Relaxed structures: Fm-3m NaCl(110) on F-43m BeS(110)

3 cells of NaCl(110) on 4 of BeS(110), with [1-1-2] along [1-10]; the film is strained by +1.2% and +1.2% in the plane and −0.8% along its normal. The learned potential PET-MAD placed the film on the substrate, for up to three pairs of terminations. DFT then relaxed up to 6 Å on each side of the interface, with the rest of the substrate held and the rest of the film rigid, and the same atoms of each slab alone.

The interface (44 Be, 30 Cl, 30 Na and 44 S atoms), relaxed in r2SCAN+rVV10:
148
Lattice="6.8798 0 0 0 9.7294 0 0 0 51.2" pbc="T T F"
S 1.717 3.59 6.889
S 5.157 3.59 6.889
S 1.717 8.455 6.889
S 5.157 8.455 6.889
Be 3.438 4.526 7.38
Be 6.877 4.526 7.38
Be 3.438 9.39 7.38
Be 6.877 9.39 7.38
Be 1.722 2.434 8.639
Be 5.162 2.434 8.639
Be 1.722 7.299 8.639
Be 5.162 7.299 8.639
S 0.002 1.22 8.697
S 3.441 1.22 8.697
S 0.002 6.085 8.697
S 3.441 6.085 8.697
S 1.72 3.641 10.395
S 5.16 3.641 10.395
Be 0.001 4.861 10.425
Be 3.441 4.861 10.425
S 1.72 8.506 10.395
S 5.16 8.506 10.395
Be 0.001 9.726 10.425
Be 3.441 9.726 10.425
S 0 1.216 12.118
S 3.44 1.216 12.118
Be 1.72 2.432 12.118
Be 5.16 2.432 12.118
S 0 6.081 12.118
S 3.44 6.081 12.118
Be 1.72 7.297 12.118
Be 5.16 7.297 12.118
Be 0 0 13.838
Be 3.44 0 13.838
S 1.72 3.649 13.838
S 5.16 3.649 13.838
Be 0 4.865 13.838
Be 3.44 4.865 13.838
S 1.72 8.513 13.838
S 5.16 8.513 13.838
S 0 1.216 15.558
S 3.44 1.216 15.558
Be 1.72 2.432 15.558
Be 5.16 2.432 15.558
S 0 6.081 15.558
S 3.44 6.081 15.558
Be 1.72 7.297 15.558
Be 5.16 7.297 15.558
Be 0 0 17.278
Be 3.44 0 17.278
S 1.72 3.649 17.278
S 5.16 3.649 17.278
Be 0 4.865 17.278
Be 3.44 4.865 17.278
S 1.72 8.513 17.278
S 5.16 8.513 17.278
S 0 1.216 18.998
S 3.44 1.216 18.998
Be 1.72 2.432 18.998
Be 5.16 2.432 18.998
S 0 6.081 18.998
S 3.44 6.081 18.998
Be 1.72 7.297 18.998
Be 5.16 7.297 18.998
S 5.157 3.644 20.716
S 1.713 3.655 20.717
Be 3.437 4.874 20.745
Be 6.872 4.867 20.694
S 1.724 8.487 20.726
S 5.152 8.504 20.714
Be 0.006 9.711 20.687
Be 3.432 9.723 20.682
S 0.014 1.217 22.4
S 3.418 1.249 22.39
Be 5.167 2.418 22.448
S 6.857 6.1 22.429
Be 1.715 2.478 22.483
S 3.445 6.039 22.511
Be 1.742 7.26 22.485
Be 5.108 7.294 22.467
Be 6.877 4.526 23.707
Be 3.391 9.436 23.676
Be 6.859 9.435 23.749
S 5.208 3.51 24.198
S 1.707 3.632 24.219
S 1.699 8.471 24.214
S 5.107 8.527 24.179
Be 3.503 4.74 24.26
Cl 3.74 5.593 26.1
Na 6.803 2.963 26.568
Na 1.58 6.872 26.753
Cl 2.025 1.388 26.89
Na 4.178 9.609 26.938
Cl 6.368 8.241 27.189
Cl 0.653 4.85 28.517
Cl 5.318 1.76 28.629
Na 2.959 3.233 28.608
Na 5.233 6.489 28.735
Cl 2.965 8.076 28.82
Na 0.736 0.065 28.857
Na 6.421 3.287 30.638
Cl 4.093 4.859 30.6
Na 4.141 0.043 30.667
Cl 1.846 1.694 30.711
Na 1.782 6.484 30.666
Cl 6.402 8.122 30.763
Na 0.673 0.029 32.633
Cl 5.26 1.651 32.633
Na 2.966 3.272 32.633
Cl 0.673 4.894 32.633
Na 5.26 6.516 32.633
Cl 2.966 8.137 32.633
Na 4.113 0.029 34.581
Cl 1.82 1.651 34.581
Na 6.406 3.272 34.581
Cl 4.113 4.894 34.581
Na 1.82 6.516 34.581
Cl 6.406 8.137 34.581
Na 0.673 0.029 36.529
Cl 5.26 1.651 36.529
Na 2.966 3.272 36.529
Cl 0.673 4.894 36.529
Na 5.26 6.516 36.529
Cl 2.966 8.137 36.529
Na 4.113 0.029 38.477
Cl 1.82 1.651 38.477
Na 6.406 3.272 38.477
Cl 4.113 4.894 38.477
Na 1.82 6.516 38.477
Cl 6.406 8.137 38.477
Na 0.672 0.029 40.395
Cl 5.262 1.651 40.44
Na 2.966 3.272 40.395
Cl 0.675 4.894 40.44
Na 5.259 6.516 40.395
Cl 2.969 8.137 40.44
Na 4.122 0.032 42.448
Cl 1.825 1.65 42.356
Na 6.415 3.275 42.448
Cl 4.118 4.893 42.356
Na 1.829 6.518 42.448
Cl 6.411 8.136 42.356
Na 0.677 0.027 44.144
Na 2.97 3.27 44.144
Na 5.263 6.513 44.144
Cl 5.269 1.651 44.338
Cl 0.683 4.894 44.338
Cl 2.976 8.137 44.338

The strained slab of Fm-3m NaCl(110) alone (30 Cl and 30 Na atoms), relaxed in r2SCAN+rVV10:
60
Lattice="6.8798 0 0 0 9.7294 0 0 0 30.72" pbc="T T F"
Cl 1.815 1.648 6.576
Cl 4.109 4.892 6.577
Cl 6.402 8.135 6.578
Na 4.101 0.025 6.77
Na 6.399 3.267 6.768
Na 1.806 6.513 6.768
Na 0.665 0.029 8.465
Na 2.962 3.271 8.458
Na 5.253 6.513 8.461
Cl 5.25 1.649 8.561
Cl 0.665 4.891 8.561
Cl 2.956 8.134 8.562
Na 4.099 0.026 10.523
Cl 1.809 1.649 10.478
Na 6.391 3.273 10.522
Cl 4.101 4.892 10.481
Na 1.808 6.511 10.522
Cl 6.393 8.134 10.479
Na 0.659 0.027 12.439
Cl 5.246 1.648 12.439
Na 2.952 3.27 12.439
Cl 0.659 4.891 12.439
Na 5.246 6.513 12.439
Cl 2.952 8.135 12.439
Na 4.099 0.027 14.387
Cl 1.806 1.648 14.387
Na 6.392 3.27 14.387
Cl 4.099 4.891 14.387
Na 1.806 6.513 14.387
Cl 6.392 8.135 14.387
Na 0.659 0.027 16.335
Cl 5.246 1.648 16.335
Na 2.952 3.27 16.335
Cl 0.659 4.891 16.335
Na 5.246 6.513 16.335
Cl 2.952 8.135 16.335
Na 4.099 0.027 18.283
Cl 1.806 1.648 18.283
Na 6.392 3.27 18.283
Cl 4.099 4.891 18.283
Na 1.806 6.513 18.283
Cl 6.392 8.135 18.283
Na 0.658 0.027 20.201
Cl 5.248 1.648 20.246
Na 2.951 3.27 20.201
Cl 0.661 4.891 20.246
Na 5.245 6.513 20.201
Cl 2.955 8.134 20.246
Cl 1.811 1.648 22.161
Cl 4.104 4.891 22.161
Cl 6.397 8.134 22.161
Na 4.108 0.029 22.254
Na 6.402 3.272 22.254
Na 1.815 6.515 22.254
Na 0.663 0.024 23.95
Na 2.956 3.267 23.95
Na 5.249 6.51 23.95
Cl 5.255 1.648 24.144
Cl 0.669 4.891 24.144
Cl 2.962 8.134 24.144
